Relaxed structures from a DFT study of CO adsorbed on α-cristobalite SiO2(101) with 2.4 OSiMe3 and 2.4 OH per nm²

They can include metastable forms and reference structures, such as a clean host or a free molecule. Learned potentials proposed many of the starting structures, and made any amorphous part.

A slab (C13H48O65Si36), relaxed in r2SCAN+rVV10 with the first 40 atoms held:
162
Lattice="12.8567 0 0 -2.0524 12.6918 0 0 0 29" pbc="T T F"
H 7.08 2.814 5
H 3.353 5.987 5
H -0.375 9.16 5
H 8.755 12.333 5
H 1.73 0.184 5.474
H 10.859 3.357 5.474
H 7.132 6.53 5.474
H 3.405 9.703 5.474
O 5.86 1.102 6.332
O 2.133 4.275 6.332
O 11.262 7.448 6.332
O 7.535 10.621 6.332
Si 6.589 2.542 6.355
Si 2.862 5.715 6.355
Si -0.866 8.888 6.355
Si 8.264 12.061 6.355
Si 2.254 0.294 6.843
O 9.267 0.518 6.773
Si 11.383 3.467 6.843
O 5.539 3.691 6.773
Si 7.656 6.64 6.843
O 1.812 6.864 6.773
Si 3.929 9.813 6.843
O 10.941 10.037 6.773
O 0 2.816 6.898
O 9.129 5.989 6.898
O 5.402 9.162 6.898
O 1.675 12.335 6.898
Si 5.232 0.017 7.345
O 2.383 1.84 7.29
Si 1.505 3.19 7.345
O 11.512 5.013 7.29
Si 10.634 6.363 7.345
O 7.785 8.186 7.29
Si 6.907 9.536 7.345
O 4.058 11.358 7.29
O 7.806 2.577 7.414
O 4.078 5.75 7.414
O 0.351 8.923 7.414
O 9.48 12.096 7.414
Si 9.105 1.721 7.838
Si 5.376 4.892 7.845
Si 1.649 8.069 7.836
O 10.409 2.673 7.866
O 6.682 5.843 7.866
O 2.958 9.016 7.865
Si 10.778 11.234 7.851
O -0.775 12.19 7.865
O 5.286 0.637 8.836
O 10.68 6.998 8.829
O 6.947 10.153 8.843
O 1.501 3.798 8.856
O 8.901 1.119 9.316
O 5.169 4.296 9.33
O 1.428 7.485 9.319
O 10.586 10.622 9.333
O 9.633 5.061 10.23
O 5.904 8.21 10.248
O 2.12 11.402 10.211
Si 4.842 0.179 10.318
O 0.485 1.895 10.328
Si 10.265 6.549 10.321
Si 6.524 9.7 10.334
Si 1.123 3.377 10.375
O 3.647 6.936 10.636
O 11.102 0.582 10.704
O 7.379 3.773 10.689
Si 9.6 1.155 10.767
Si 5.865 4.32 10.787
Si 2.153 7.528 10.757
O -0.097 10.068 10.762
Si -1.602 10.655 10.806
O 3.738 1.204 10.894
O 9.15 7.56 10.903
O 5.403 10.704 10.925
O 0.04 4.383 11.04
O 6.112 0.209 11.314
Si 12.574 0.868 11.319
O 2.439 3.434 11.311
Si 8.865 4.066 11.252
O 11.55 6.604 11.29
Si 5.112 7.222 11.256
O 7.786 9.756 11.334
Si 1.398 10.416 11.278
O 9.66 2.665 11.355
O 5.913 5.826 11.387
O 2.233 9.032 11.357
O -1.51 12.172 11.358
O 8.723 0.225 11.742
Si 3.652 2.509 11.844
O 5.023 3.366 11.773
O 1.304 6.601 11.753
O 10.361 9.751 11.8
Si 5.319 12.036 11.842
Si -0.067 5.758 11.889
Si 9.017 8.856 11.87
O 12.538 1.402 12.841
O 8.857 4.682 12.754
O 5.032 7.837 12.755
O 1.428 11.063 12.766
H 8.45 5.542 12.89
H 4.652 8.713 12.871
H 1.048 11.939 12.888
H 11.956 2.126 13.11
H 0.066 8.61 13.268
O 3.408 2.014 13.354
O 8.746 8.345 13.361
O 5.144 11.631 13.388
O -0.282 5.521 13.47
H 7.712 2.048 13.666
H 11.284 8.337 13.848
H 6.015 1.683 13.971
H 4.032 4.968 14.15
C -0.523 8.3 14.134
H 2.438 6.905 14.233
H 9.905 0.106 14.349
C 7.02 1.61 14.391
H 1.009 3.724 14.372
C 10.665 3.062 14.508
H 6.357 9.771 14.465
H 5.358 3.937 14.683
Si 0.017 6.617 14.705
H 7.242 5.947 14.779
Si 5.43 12.535 14.763
Si 3.235 2.713 14.856
C 4.326 4.225 14.895
Si 8.234 8.203 14.929
H -0.358 9.051 14.912
H 0.877 2.124 15.099
C 1.432 3.064 15.13
H 8.978 5.809 15.09
C 1.829 6.693 15.115
H 5.773 8.225 15.068
C 6.559 8.972 15.178
C 7.242 12.483 15.2
H 7.062 2.231 15.29
C 8.085 6.389 15.321
O 10.064 3.357 15.413
H 7.578 11.492 15.506
H 2.193 5.771 15.566
H 9.702 10.052 15.677
H 1.996 7.502 15.832
H 3.332 11.724 15.764
H 4.307 4.714 15.873
H 3.28 0.517 15.99
H 9.498 0.478 16.026
C 9.478 9.043 16.033
H 4.851 1.312 16.128
C 3.776 1.48 16.137
H 1.274 3.521 16.11
H 10.861 6.026 16.062
H 10.419 8.497 16.093
C 4.373 11.77 16.087
C -0.915 6.035 16.207
H 6.496 9.391 16.185
H 4.701 10.75 16.291
H 7.874 6.26 16.387
H -0.608 5.026 16.49
H 9.076 9.129 17.046
H 4.414 12.332 17.023
H 3.503 1.84 17.133
H -0.699 6.695 17.052

A slab (C13H48O65Si36), relaxed in r2SCAN+rVV10 with the first 40 atoms held:
162
Lattice="12.8567 0 0 -2.0524 12.6918 0 0 0 29" pbc="T T F"
H 7.08 2.814 5
H 3.353 5.987 5
H -0.375 9.16 5
H 8.755 12.333 5
H 1.73 0.184 5.474
H 10.859 3.357 5.474
H 7.132 6.53 5.474
H 3.405 9.703 5.474
O 5.86 1.102 6.332
O 2.133 4.275 6.332
O 11.262 7.448 6.332
O 7.535 10.621 6.332
Si 6.589 2.542 6.355
Si 2.862 5.715 6.355
Si -0.866 8.888 6.355
Si 8.264 12.061 6.355
Si 2.254 0.294 6.843
O 9.267 0.518 6.773
Si 11.383 3.467 6.843
O 5.539 3.691 6.773
Si 7.656 6.64 6.843
O 1.812 6.864 6.773
Si 3.929 9.813 6.843
O 10.941 10.037 6.773
O 0 2.816 6.898
O 9.129 5.989 6.898
O 5.402 9.162 6.898
O 1.675 12.335 6.898
Si 5.232 0.017 7.345
O 2.383 1.84 7.29
Si 1.505 3.19 7.345
O 11.512 5.013 7.29
Si 10.634 6.363 7.345
O 7.785 8.186 7.29
Si 6.907 9.536 7.345
O 4.058 11.358 7.29
O 7.806 2.577 7.414
O 4.078 5.75 7.414
O 0.351 8.923 7.414
O 9.48 12.096 7.414
Si 9.105 1.722 7.838
Si 5.376 4.892 7.845
Si 1.649 8.069 7.837
O 10.41 2.672 7.866
O 6.682 5.843 7.866
O 2.957 9.015 7.865
Si 10.778 11.234 7.852
O -0.775 12.19 7.865
O 5.283 0.634 8.838
O 10.677 6.997 8.83
O 6.948 10.152 8.843
O 1.505 3.801 8.854
O 8.899 1.125 9.319
O 5.165 4.295 9.328
O 1.427 7.485 9.319
O 10.586 10.628 9.338
O 9.626 5.062 10.233
O 5.897 8.213 10.247
O 2.11 11.403 10.216
Si 4.836 0.178 10.32
O 0.478 1.895 10.316
Si 10.26 6.549 10.322
Si 6.518 9.702 10.332
Si 1.121 3.375 10.37
O 3.644 6.934 10.639
O 11.095 0.583 10.708
O 7.374 3.767 10.686
Si 9.594 1.162 10.774
Si 5.863 4.319 10.785
Si 2.15 7.526 10.758
O -0.106 10.073 10.777
Si -1.611 10.659 10.816
O 3.732 1.206 10.892
O 9.147 7.563 10.904
O 5.398 10.711 10.914
O 0.033 4.378 11.033
O 6.102 0.209 11.319
Si 12.568 0.874 11.314
O 2.429 3.429 11.316
Si 8.857 4.068 11.256
O 11.547 6.603 11.289
Si 5.109 7.221 11.256
O 7.776 9.756 11.338
Si 1.393 10.415 11.286
O 9.66 2.67 11.364
O 5.913 5.826 11.382
O 2.227 9.03 11.358
O -1.525 12.175 11.375
O 8.712 0.232 11.744
Si 3.648 2.509 11.846
O 5.016 3.369 11.771
O 1.3 6.597 11.751
O 10.349 9.754 11.807
Si 5.312 12.036 11.841
Si -0.071 5.753 11.885
Si 9.006 8.855 11.875
O 12.527 1.431 12.832
O 8.834 4.693 12.753
O 5.032 7.832 12.756
O 1.431 11.059 12.775
H 8.414 5.55 12.876
H 4.657 8.71 12.877
H 1.061 11.939 12.902
H 12.074 2.257 13.024
H 0.043 8.588 13.291
O 3.409 2.012 13.356
O 8.728 8.342 13.364
O 5.138 11.617 13.383
O -0.285 5.499 13.461
H 7.679 2.029 13.663
H 11.256 8.306 13.855
H 5.983 1.657 13.965
H 4.02 4.976 14.139
C -0.553 8.269 14.149
H 2.408 6.898 14.268
H 9.881 0.139 14.392
C 6.987 1.59 14.388
H 1.013 3.731 14.387
H 6.341 9.764 14.462
O 10.722 3.029 14.567
H 5.357 3.954 14.665
Si -0.013 6.582 14.711
H 7.19 5.942 14.759
Si 5.403 12.518 14.765
Si 3.242 2.718 14.858
C 4.324 4.236 14.883
Si 8.209 8.186 14.929
H -0.396 9.012 14.935
H 0.882 2.123 15.098
C 1.439 3.062 15.136
H 8.923 5.782 15.076
C 1.794 6.672 15.142
H 5.748 8.227 15.083
C 6.541 8.97 15.181
C 7.211 12.472 15.22
H 7.025 2.213 15.286
C 8.036 6.372 15.306
C 9.962 3.211 15.379
H 7.555 11.474 15.491
H 2.165 5.751 15.589
H 9.694 10.013 15.703
H 3.295 11.705 15.74
H 4.309 4.727 15.86
H 1.946 7.478 15.867
H 3.293 0.531 16.008
H 10.815 5.954 16.017
C 9.456 9.003 16.047
H 9.445 0.435 16.077
H 4.863 1.328 16.14
C 3.788 1.495 16.146
H 1.283 3.508 16.121
H 10.391 8.446 16.106
C 4.333 11.745 16.073
C -0.965 5.969 16.187
H 6.485 9.399 16.184
H 4.655 10.723 16.275
H 7.82 6.24 16.37
H -0.652 4.957 16.453
H 4.366 12.302 17.012
H 3.513 1.864 17.138
H -0.775 6.611 17.052
H 9.049 9.082 17.058

A slab (C13H48O65Si36), relaxed in r2SCAN+rVV10 with the first 40 atoms held:
162
Lattice="12.8567 0 0 -2.0524 12.6918 0 0 0 29" pbc="T T F"
H 7.08 2.814 5
H 3.353 5.987 5
H -0.375 9.16 5
H 8.755 12.333 5
H 1.73 0.184 5.474
H 10.859 3.357 5.474
H 7.132 6.53 5.474
H 3.405 9.703 5.474
O 5.86 1.102 6.332
O 2.133 4.275 6.332
O 11.262 7.448 6.332
O 7.535 10.621 6.332
Si 6.589 2.542 6.355
Si 2.862 5.715 6.355
Si -0.866 8.888 6.355
Si 8.264 12.061 6.355
Si 2.254 0.294 6.843
O 9.267 0.518 6.773
Si 11.383 3.467 6.843
O 5.539 3.691 6.773
Si 7.656 6.64 6.843
O 1.812 6.864 6.773
Si 3.929 9.813 6.843
O 10.941 10.037 6.773
O 0 2.816 6.898
O 9.129 5.989 6.898
O 5.402 9.162 6.898
O 1.675 12.335 6.898
Si 5.232 0.017 7.345
O 2.383 1.84 7.29
Si 1.505 3.19 7.345
O 11.512 5.013 7.29
Si 10.634 6.363 7.345
O 7.785 8.186 7.29
Si 6.907 9.536 7.345
O 4.058 11.358 7.29
O 7.806 2.577 7.414
O 4.078 5.75 7.414
O 0.351 8.923 7.414
O 9.48 12.096 7.414
Si 9.104 1.723 7.833
Si 5.376 4.891 7.846
Si 1.649 8.068 7.84
O 10.411 2.672 7.866
O 6.681 5.845 7.866
O 2.956 9.016 7.866
Si 10.777 11.236 7.852
O -0.773 12.189 7.866
O 5.287 0.64 8.832
O 1.537 3.806 8.846
O 10.682 6.999 8.829
O 6.914 10.136 8.857
O 8.883 1.126 9.308
O 5.179 4.285 9.329
O 1.435 7.481 9.325
O 10.572 10.645 9.341
O 9.562 5.09 10.205
O 2.105 11.42 10.222
Si 4.824 0.201 10.312
O 0.463 1.898 10.27
Si 1.109 3.377 10.344
Si 10.225 6.562 10.313
O 5.84 8.248 10.313
Si 6.486 9.727 10.364
O 11.083 0.572 10.67
O 3.611 6.932 10.728
O 3.712 1.239 10.85
Si 9.594 1.179 10.752
O 7.359 3.743 10.754
Si 5.853 4.322 10.797
Si 2.117 7.531 10.786
O -0.123 10.102 10.768
Si -1.629 10.682 10.821
O 0.005 4.4 10.935
O 9.126 7.6 10.874
O 5.395 10.759 10.967
O 6.077 0.25 11.322
Si 12.546 0.895 11.281
O 9.7 2.696 11.313
O 2.378 3.428 11.341
Si 8.861 4.075 11.256
O 11.493 6.591 11.31
Si 5.089 7.221 11.317
Si 1.373 10.436 11.282
O 5.926 5.838 11.361
O 2.188 9.042 11.37
O 7.76 9.776 11.356
O -1.549 12.197 11.39
O 8.699 0.289 11.741
Si 3.618 2.515 11.839
O 4.968 3.403 11.783
O 1.236 6.618 11.774
O 10.341 9.77 11.81
Si -0.111 5.729 11.854
Si 8.996 8.872 11.87
Si 5.295 12.102 11.866
O 12.471 1.516 12.777
O 8.913 4.688 12.756
O 5.065 7.764 12.839
O 1.398 11.084 12.772
H 12.105 2.399 12.886
H 8.404 5.484 12.938
H 1.073 11.983 12.889
H 4.427 8.431 13.128
O 3.385 1.964 13.33
O -0.319 5.325 13.396
O 8.759 8.342 13.362
O 5.128 11.802 13.439
H 7.649 2.273 13.501
H 0.002 8.395 13.579
H 11.144 8.121 13.884
H 6.03 1.825 14.031
H 6.226 9.7 14.132
H 3.77 4.911 14.208
H 6.671 6.18 14.168
H 9.969 1.003 14.305
C 7.082 1.826 14.321
C -0.717 8.017 14.313
H 7.945 11.94 14.283
H 0.886 3.477 14.467
C 3.112 9.404 14.509
Si 7.691 0.102 14.69
H 5.18 3.994 14.732
H 2.161 6.629 14.734
C 9.56 0.112 14.788
Si -0.282 6.268 14.774
Si 8.038 8.14 14.84
Si 3.17 2.586 14.862
C 4.125 4.184 14.943
H 0.85 1.811 15.041
H 8.151 5.634 15.001
C 7.377 6.403 14.973
C 6.664 9.365 15.07
H 7.199 2.483 15.187
C 1.348 2.776 15.163
H -0.656 8.673 15.184
O 2.517 9.795 15.38
H 10.386 5.406 15.534
C 1.436 6.318 15.49
H 7.035 10.24 15.602
H 5.865 8.922 15.671
H 9.909 0.106 15.824
H 3.504 0.339 15.842
H 4.059 4.652 15.927
H 1.762 5.362 15.895
C 11.397 5.432 15.945
H 6.813 6.319 15.907
H 9.732 9.462 16.049
C 3.839 1.352 16.08
H 4.928 1.352 16.104
H 11.716 4.396 16.091
H 1.159 3.127 16.181
H 10.104 7.742 16.197
C 9.294 8.469 16.173
H 3.799 12.03 16.167
H 1.467 7.054 16.299
C 4.877 12.154 16.264
H 5.297 11.196 16.568
H 11.361 5.913 16.924
H 7.108 0.176 17.073
H 3.484 1.588 17.086
H 8.793 8.447 17.145

A slab (C13H48O65Si36), relaxed in r2SCAN+rVV10 with the first 40 atoms held:
162
Lattice="12.8567 0 0 -2.0524 12.6918 0 0 0 29" pbc="T T F"
H 7.08 2.814 5
H 3.353 5.987 5
H -0.375 9.16 5
H 8.755 12.333 5
H 1.73 0.184 5.474
H 10.859 3.357 5.474
H 7.132 6.53 5.474
H 3.405 9.703 5.474
O 5.86 1.102 6.332
O 2.133 4.275 6.332
O 11.262 7.448 6.332
O 7.535 10.621 6.332
Si 6.589 2.542 6.355
Si 2.862 5.715 6.355
Si -0.866 8.888 6.355
Si 8.264 12.061 6.355
Si 2.254 0.294 6.843
O 9.267 0.518 6.773
Si 11.383 3.467 6.843
O 5.539 3.691 6.773
Si 7.656 6.64 6.843
O 1.812 6.864 6.773
Si 3.929 9.813 6.843
O 10.941 10.037 6.773
O 0 2.816 6.898
O 9.129 5.989 6.898
O 5.402 9.162 6.898
O 1.675 12.335 6.898
Si 5.232 0.017 7.345
O 2.383 1.84 7.29
Si 1.505 3.19 7.345
O 11.512 5.013 7.29
Si 10.634 6.363 7.345
O 7.785 8.186 7.29
Si 6.907 9.536 7.345
O 4.058 11.358 7.29
O 7.806 2.577 7.414
O 4.078 5.75 7.414
O 0.351 8.923 7.414
O 9.48 12.096 7.414
Si 9.104 1.723 7.833
Si 5.376 4.891 7.847
Si 1.649 8.068 7.841
O 10.411 2.671 7.866
O 6.681 5.845 7.866
O 2.957 9.016 7.865
Si 10.777 11.235 7.852
O -0.773 12.188 7.866
O 5.282 0.64 8.832
O 1.537 3.805 8.846
O 10.682 6.997 8.83
O 6.919 10.14 8.854
O 8.88 1.125 9.308
O 5.18 4.288 9.332
O 1.436 7.491 9.331
O 10.572 10.643 9.34
O 9.576 5.078 10.206
O 2.118 11.41 10.226
Si 4.83 0.194 10.314
O 0.476 1.89 10.272
Si 1.116 3.372 10.345
Si 10.233 6.553 10.315
O 5.853 8.238 10.297
Si 6.495 9.719 10.359
O 11.089 0.574 10.655
Si 9.597 1.171 10.749
O 3.615 6.942 10.721
O 7.363 3.75 10.751
Si 5.854 4.319 10.8
Si 2.118 7.535 10.791
O -0.12 10.1 10.76
Si -1.627 10.675 10.819
O 3.717 1.225 10.861
O 0.012 4.391 10.942
O 9.129 7.584 10.881
O 5.397 10.741 10.967
O 6.094 0.246 11.311
Si 12.549 0.889 11.278
O 9.695 2.685 11.319
O 2.39 3.424 11.336
Si 8.866 4.07 11.257
O 11.503 6.585 11.307
Si 5.095 7.222 11.305
Si 1.371 10.436 11.287
O 5.917 5.832 11.375
O 2.186 9.041 11.391
O 7.767 9.766 11.351
O -1.551 12.189 11.393
O 8.713 0.267 11.736
Si 3.623 2.507 11.843
O 4.976 3.39 11.783
O 1.245 6.609 11.774
O 10.347 9.757 11.807
Si -0.103 5.722 11.857
Si 9.001 8.861 11.871
Si 5.303 12.091 11.86
O 12.463 1.509 12.773
O 8.919 4.684 12.757
O 5.072 7.783 12.825
O 1.379 11.1 12.769
H 12.1 2.393 12.882
H 8.419 5.486 12.936
H 1.029 11.992 12.875
H 4.53 8.547 13.044
O 3.382 1.964 13.336
O -0.313 5.319 13.398
O 8.758 8.336 13.364
O 5.126 11.78 13.428
H 7.647 2.245 13.526
H 0 8.379 13.58
H 11.139 8.109 13.877
H 6.017 1.804 14.031
H 6.3 9.769 14.137
H 3.748 4.915 14.204
H 6.68 6.158 14.171
H 9.95 0.914 14.289
C 7.065 1.796 14.335
C -0.724 8.007 14.312
H 7.915 11.856 14.432
H 0.873 3.47 14.464
O 3.112 9.309 14.569
Si 7.658 0.066 14.7
H 5.163 4.004 14.726
C 9.524 0.074 14.841
Si -0.295 6.258 14.781
H 2.15 6.626 14.796
Si 8.037 8.125 14.841
Si 3.16 2.59 14.866
C 4.109 4.192 14.94
H 0.845 1.801 15.03
H 8.164 5.615 14.998
C 7.389 6.383 14.973
C 6.642 9.328 15.072
H 7.175 2.447 15.207
C 1.336 2.768 15.159
H -0.667 8.668 15.18
C 2.347 9.799 15.237
H 10.361 5.395 15.507
C 1.408 6.303 15.529
H 5.785 8.837 15.537
H 6.961 10.14 15.726
H 9.844 0.163 15.882
H 3.494 0.35 15.863
H 4.044 4.663 15.923
H 1.725 5.343 15.931
C 11.366 5.418 15.931
H 6.829 6.298 15.909
C 3.829 1.365 16.093
H 4.917 1.366 16.122
H 11.684 4.381 16.076
H 9.714 9.465 16.056
H 3.72 12.004 16.114
H 1.14 3.113 16.178
H 10.11 7.75 16.193
C 9.29 8.464 16.174
C 4.799 12.093 16.24
H 1.418 7.028 16.348
H 5.185 11.112 16.517
H 11.319 5.893 16.912
H 7.029 0.08 17.079
H 3.47 1.609 17.096
H 8.791 8.43 17.147

A slab (C13H48O65Si36), relaxed in r2SCAN+rVV10 with the first 40 atoms held:
162
Lattice="12.8567 0 0 -2.0524 12.6918 0 0 0 29" pbc="T T F"
H 7.08 2.814 5
H 3.353 5.987 5
H -0.375 9.16 5
H 8.755 12.333 5
H 1.73 0.184 5.474
H 10.859 3.357 5.474
H 7.132 6.53 5.474
H 3.405 9.703 5.474
O 5.86 1.102 6.332
O 2.133 4.275 6.332
O 11.262 7.448 6.332
O 7.535 10.621 6.332
Si 6.589 2.542 6.355
Si 2.862 5.715 6.355
Si -0.866 8.888 6.355
Si 8.264 12.061 6.355
Si 2.254 0.294 6.843
O 9.267 0.518 6.773
Si 11.383 3.467 6.843
O 5.539 3.691 6.773
Si 7.656 6.64 6.843
O 1.812 6.864 6.773
Si 3.929 9.813 6.843
O 10.941 10.037 6.773
O 0 2.816 6.898
O 9.129 5.989 6.898
O 5.402 9.162 6.898
O 1.675 12.335 6.898
Si 5.232 0.017 7.345
O 2.383 1.84 7.29
Si 1.505 3.19 7.345
O 11.512 5.013 7.29
Si 10.634 6.363 7.345
O 7.785 8.186 7.29
Si 6.907 9.536 7.345
O 4.058 11.358 7.29
O 7.806 2.577 7.414
O 4.078 5.75 7.414
O 0.351 8.923 7.414
O 9.48 12.096 7.414
Si 9.104 1.722 7.834
Si 5.376 4.891 7.847
Si 1.649 8.069 7.839
O 10.41 2.672 7.866
O 6.681 5.844 7.866
O 2.958 9.015 7.865
Si 10.777 11.235 7.855
O -0.774 12.189 7.865
O 5.279 0.636 8.835
O 1.522 3.804 8.85
O 10.67 6.999 8.83
O 6.943 10.15 8.845
O 8.883 1.123 9.31
O 5.174 4.295 9.334
O 1.426 7.493 9.325
O 10.583 10.644 9.347
O 9.573 5.095 10.234
O 2.086 11.422 10.229
Si 4.812 0.199 10.314
O 0.456 1.907 10.296
Si 10.231 6.571 10.323
O 5.858 8.239 10.264
Si 6.496 9.722 10.336
Si 1.106 3.385 10.357
O 11.079 0.575 10.684
O 7.356 3.763 10.745
O 3.619 6.943 10.682
Si 9.587 1.176 10.757
Si 5.848 4.328 10.803
Si 2.125 7.539 10.777
O -0.13 10.095 10.808
Si -1.634 10.683 10.835
O 3.709 1.242 10.857
O 9.13 7.605 10.894
O 5.381 10.751 10.899
O 0.008 4.403 10.971
O 6.073 0.241 11.319
Si 12.541 0.897 11.3
O 9.681 2.69 11.323
O 2.387 3.438 11.338
Si 8.854 4.077 11.269
O 11.511 6.611 11.301
Si 5.092 7.233 11.277
Si 1.373 10.435 11.303
O 5.904 5.842 11.383
O 2.202 9.046 11.372
O 7.743 9.778 11.353
O -1.551 12.2 11.398
O 8.69 0.275 11.74
Si 3.618 2.519 11.847
O 4.975 3.398 11.787
O 1.259 6.617 11.765
O 10.318 9.785 11.824
Si 5.293 12.077 11.823
Si -0.101 5.75 11.867
Si 8.979 8.88 11.886
O 12.46 1.5 12.803
O 8.89 4.667 12.778
O 5.039 7.835 12.783
O 1.423 11.085 12.791
H 12.112 2.388 12.926
H 4.641 8.702 12.911
H 1.052 11.965 12.914
H 8.429 5.49 12.962
O 3.384 1.975 13.339
O -0.313 5.401 13.422
O 8.7 8.358 13.372
O 5.128 11.677 13.374
H 0.005 8.493 13.453
H 7.736 2.166 13.779
H 11.173 8.198 13.868
H 6.045 1.712 14.014
C -0.662 8.132 14.241
H 3.909 4.891 14.262
H 6.309 9.815 14.289
H 9.94 0.519 14.396
H 0.97 3.604 14.449
H 6.861 6.069 14.434
C 7.043 1.653 14.452
H 2.261 6.795 14.515
Si 5.532 12.582 14.715
H 5.279 3.906 14.772
Si -0.17 6.412 14.752
Si 3.198 2.591 14.88
Si 8.075 8.168 14.899
C 4.234 4.137 14.984
H 7.79 11.554 14.998
H 0.835 1.959 15.072
H 8.477 5.679 15.07
C 7.64 6.373 15.142
H -0.566 8.826 15.08
C 6.505 9.147 15.128
H 2.789 11.166 15.107
C 7.353 12.549 15.08
C 1.389 2.895 15.166
H 5.661 8.46 15.207
C 1.597 6.497 15.33
H 7.041 2.197 15.399
H 3.859 9.891 15.626
H 1.96 5.556 15.739
H 10.555 5.632 15.737
H 3.256 0.348 15.906
H 9.672 9.759 15.919
C 3.421 10.845 15.938
H 4.841 1.119 16.044
H 4.185 4.59 15.977
H 6.547 9.746 16.041
H 9.57 0.216 16.1
C 3.768 1.297 16.084
C 11.597 5.665 16.059
H 7.209 6.255 16.142
H 1.678 7.256 16.114
C 9.342 8.739 16.135
H 1.22 3.288 16.172
H 10.223 8.1 16.162
C 4.538 11.825 16.174
H 11.91 4.638 16.262
H 2.837 10.699 16.847
H 11.647 6.221 16.997
H 3.53 1.607 17.105
H 8.896 8.741 17.133
O 4.837 12.206 17.296
